Relaxed structures: R-3m NaLuS2(10-14) on Pm-3m SrZrO3(110)

3 cells of NaLuS2(10-14) on 4 of SrZrO3(110), with [20-2-1] along [001]; the film is strained by +4.6% and +1.0% in the plane and −1.1% along its normal. The learned potential PET-MAD placed the film on the substrate, for up to three pairs of terminations. DFT then relaxed up to 6 Å on each side of the interface, with the rest of the substrate held and the rest of the film rigid, and the same atoms of each slab alone.

The interface (21 Lu, 21 Na, 84 O, 42 S, 28 Sr and 28 Zr atoms), relaxed in r2SCAN+rVV10:
224
Lattice="8.2797 0 0 0 11.7092 0 0 0 51.2" pbc="T T F"
O 2.075 4.827 6.516
O 6.214 4.827 6.516
O 2.075 10.681 6.516
O 6.214 10.681 6.516
O 0.002 2.68 7.224
O 4.142 2.68 7.224
O 0.002 8.534 7.224
O 4.142 8.534 7.224
Sr 0.002 0.119 7.372
Sr 4.141 0.119 7.372
Zr 2.072 3.133 7.427
Zr 6.211 3.133 7.427
Sr 0.002 5.974 7.372
Sr 4.141 5.974 7.372
Zr 2.072 8.988 7.427
Zr 6.211 8.988 7.427
O 2.071 1.164 8.586
O 6.211 1.164 8.586
O 2.071 7.019 8.586
O 6.211 7.019 8.586
O 2.069 4.005 9.187
O 6.209 4.005 9.187
O 2.069 9.86 9.187
O 6.209 9.86 9.187
Zr 2.07 0.033 10.264
Zr 6.21 0.033 10.264
O 0.001 5.761 10.305
O 4.14 5.761 10.305
Zr 2.07 5.888 10.264
Zr 6.21 5.888 10.264
O 0.001 11.615 10.305
O 4.14 11.615 10.305
Sr 0 3.079 10.47
Sr 4.14 3.079 10.47
Sr 0 8.934 10.47
Sr 4.14 8.934 10.47
O 2.07 1.464 11.781
O 6.21 1.464 11.781
O 2.07 4.391 11.781
O 6.21 4.391 11.781
O 2.07 7.318 11.781
O 6.21 7.318 11.781
O 2.07 10.245 11.781
O 6.21 10.245 11.781
Sr 0 0 13.244
Sr 4.14 0 13.244
O 0 2.927 13.244
Zr 2.07 2.927 13.244
O 4.14 2.927 13.244
Zr 6.21 2.927 13.244
Sr 0 5.855 13.244
Sr 4.14 5.855 13.244
O 0 8.782 13.244
Zr 2.07 8.782 13.244
O 4.14 8.782 13.244
Zr 6.21 8.782 13.244
O 2.07 1.464 14.708
O 6.21 1.464 14.708
O 2.07 4.391 14.708
O 6.21 4.391 14.708
O 2.07 7.318 14.708
O 6.21 7.318 14.708
O 2.07 10.245 14.708
O 6.21 10.245 14.708
O 0 0 16.172
Zr 2.07 0 16.172
O 4.14 0 16.172
Zr 6.21 0 16.172
Sr 0 2.927 16.172
Sr 4.14 2.927 16.172
O 0 5.855 16.172
Zr 2.07 5.855 16.172
O 4.14 5.855 16.172
Zr 6.21 5.855 16.172
Sr 0 8.782 16.172
Sr 4.14 8.782 16.172
O 2.07 1.464 17.635
O 6.21 1.464 17.635
O 2.07 4.391 17.635
O 6.21 4.391 17.635
O 2.07 7.318 17.635
O 6.21 7.318 17.635
O 2.07 10.245 17.635
O 6.21 10.245 17.635
Sr 0 0 19.099
Sr 4.14 0 19.099
O 0 2.927 19.099
Zr 2.07 2.927 19.099
O 4.14 2.927 19.099
Zr 6.21 2.927 19.099
Sr 0 5.855 19.099
Sr 4.14 5.855 19.099
O 0 8.782 19.099
Zr 2.07 8.782 19.099
O 4.14 8.782 19.099
Zr 6.21 8.782 19.099
O 2.07 1.464 20.562
O 6.21 1.464 20.562
O 2.07 4.391 20.562
O 6.21 4.391 20.562
O 2.07 7.318 20.562
O 6.21 7.318 20.562
O 2.07 10.245 20.562
O 6.21 10.245 20.562
Sr 0.001 2.894 21.778
Sr 0.006 8.786 21.805
Sr 4.161 8.983 21.825
Sr 4.149 3.035 21.912
O 4.139 11.621 21.941
O 0.006 0.224 22.024
O 4.138 5.655 21.955
Zr 2.069 5.824 22.038
Zr 6.207 5.833 22.048
O 0.002 6.032 22.011
Zr 2.071 0.003 22.108
Zr 6.215 0.009 22.102
O 1.822 3.945 23.129
O 6.455 3.946 23.093
O 1.881 9.868 23.108
O 6.421 9.857 23.061
O 6.066 0.924 23.946
O 2.228 6.737 23.862
O 6.053 6.771 23.86
O 2.209 0.943 23.975
O 4.147 8.909 24.364
O 4.125 3.052 24.54
O 0.009 8.342 24.546
Zr 2.091 8.648 24.642
Zr 6.233 8.75 24.665
Zr 2.035 2.957 24.792
Zr 6.255 2.963 24.774
O 0.013 2.436 24.914
Sr 8.229 5.83 24.917
Sr 4.182 5.615 25.082
Sr 8.269 11.534 25.089
Sr 4.154 11.361 25.203
O 1.918 4.648 25.942
O 6.311 4.559 25.872
O 6.282 10.208 25.933
O 1.952 10.008 26.07
S 3.728 7.293 27.514
S 3.898 3.245 28.037
Lu 2.016 5.172 27.982
S 0.156 7.243 28.034
Lu 2.038 9.355 28.048
Na 6.243 5.106 28.071
Na 6.2 9.457 28.087
S 3.92 11.282 28.207
S 0.185 3.224 28.311
S 0.177 11.346 28.28
Na 6.125 1.417 28.394
Lu 2.12 1.431 28.568
S 1.95 5.335 30.764
Lu 0.092 7.26 30.801
Na 4.18 7.268 30.769
S 1.925 9.214 30.782
Lu 0.069 3.413 30.932
Na 4.225 3.423 30.891
S 6.476 5.333 30.942
S 6.483 9.21 30.94
Lu 0.052 11.145 30.935
S 1.948 1.419 31.044
S 6.493 1.422 31.033
Na 4.229 11.13 30.95
Na 2.257 1.421 33.642
Lu 6.396 1.424 33.642
S 0.003 3.362 33.576
Na 2.257 5.325 33.642
Lu 6.396 5.327 33.642
S 0.003 7.266 33.576
Na 2.257 9.228 33.642
Lu 6.396 9.23 33.642
S 0.003 11.169 33.576
S 4.51 3.388 33.709
S 4.51 7.291 33.709
S 4.51 11.194 33.709
S 6.309 1.411 36.31
S 6.309 5.314 36.31
S 6.309 9.217 36.31
S 2.537 1.436 36.443
Na 0.283 3.373 36.376
Lu 4.423 3.375 36.376
S 2.537 5.339 36.443
Na 0.283 7.276 36.376
Lu 4.423 7.278 36.376
S 2.537 9.242 36.443
Na 0.283 11.179 36.376
Lu 4.423 11.181 36.376
S 4.336 3.362 39.044
S 4.336 7.266 39.044
S 4.336 11.169 39.044
Lu 2.45 1.424 39.11
Na 6.59 1.421 39.11
Lu 2.45 5.327 39.11
Na 6.59 5.325 39.11
Lu 2.45 9.23 39.11
Na 6.59 9.228 39.11
S 0.564 3.388 39.177
S 0.564 7.291 39.177
S 0.564 11.194 39.177
S 2.371 1.428 41.79
S 6.883 1.428 41.838
S 2.371 5.331 41.79
S 6.883 5.331 41.838
S 2.371 9.234 41.79
S 6.883 9.234 41.838
Lu 0.511 3.379 41.868
Na 4.599 3.376 41.877
Lu 0.511 7.282 41.868
Na 4.599 7.279 41.877
Lu 0.511 11.185 41.868
Na 4.599 11.182 41.877
Lu 6.691 1.428 44.396
Lu 6.691 5.332 44.396
Lu 6.691 9.235 44.396
S 0.316 3.377 44.523
S 0.316 7.28 44.523
S 0.316 11.183 44.523
Na 2.698 1.425 44.605
Na 2.698 5.328 44.605
Na 2.698 9.231 44.605
S 4.942 3.378 44.688
S 4.942 7.281 44.688
S 4.942 11.184 44.688

The strained slab of R-3m NaLuS2(10-14) alone (21 Lu, 21 Na and 42 S atoms), relaxed in r2SCAN+rVV10:
84
Lattice="8.2797 0 0 0 11.7092 0 0 0 30.24" pbc="T T F"
S 3.884 3.36 6.813
S 3.884 7.263 6.813
S 3.884 11.166 6.813
Na 6.115 1.406 6.887
Na 6.12 5.309 6.888
Na 6.113 9.213 6.889
S 0.257 3.36 6.974
S 0.257 7.263 6.974
S 0.257 11.166 6.974
Lu 2.138 1.409 7.113
Lu 2.139 5.312 7.112
Lu 2.138 9.215 7.113
Lu 0.056 3.361 9.637
Na 4.247 3.361 9.625
Lu 0.057 7.264 9.637
Na 4.247 7.262 9.625
Lu 0.056 11.166 9.637
Na 4.247 11.169 9.625
S 1.951 1.409 9.661
S 6.49 1.41 9.711
S 1.952 5.312 9.66
S 6.49 5.313 9.711
S 1.951 9.215 9.66
S 6.49 9.216 9.711
S 0.005 3.354 12.322
S 0.005 7.257 12.322
S 0.005 11.16 12.322
Na 2.259 1.413 12.388
Lu 6.399 1.415 12.388
Na 2.259 5.316 12.388
Lu 6.399 5.318 12.388
Na 2.259 9.219 12.388
Lu 6.399 9.221 12.388
S 4.513 3.379 12.455
S 4.513 7.282 12.455
S 4.513 11.185 12.455
S 6.311 1.402 15.057
Na 0.286 3.364 15.122
Lu 4.425 3.367 15.122
S 6.311 5.306 15.057
Na 0.286 7.268 15.122
Lu 4.425 7.27 15.122
S 6.311 9.209 15.057
Na 0.286 11.171 15.122
Lu 4.425 11.173 15.122
S 2.539 1.428 15.189
S 2.539 5.331 15.189
S 2.539 9.234 15.189
S 4.338 3.354 17.791
S 4.338 7.257 17.791
S 4.338 11.16 17.791
Lu 2.452 1.415 17.857
Na 6.592 1.413 17.857
S 0.566 3.379 17.923
Lu 2.452 5.318 17.857
Na 6.592 5.316 17.857
S 0.566 7.282 17.923
Lu 2.452 9.221 17.857
Na 6.592 9.219 17.857
S 0.566 11.185 17.923
S 2.374 1.42 20.536
S 2.374 5.323 20.536
S 2.374 9.226 20.536
S 6.885 1.42 20.585
Lu 0.513 3.371 20.614
Na 4.602 3.368 20.624
S 6.885 5.323 20.585
Lu 0.513 7.274 20.614
Na 4.602 7.271 20.624
S 6.885 9.226 20.585
Lu 0.513 11.177 20.614
Na 4.602 11.174 20.624
Lu 6.693 1.42 23.143
Lu 6.693 5.323 23.143
Lu 6.693 9.226 23.143
S 0.319 3.369 23.27
S 0.319 7.272 23.27
S 0.319 11.175 23.27
Na 2.701 1.417 23.351
S 4.944 3.369 23.435
Na 2.701 5.32 23.351
S 4.944 7.273 23.435
Na 2.701 9.223 23.351
S 4.944 11.176 23.435
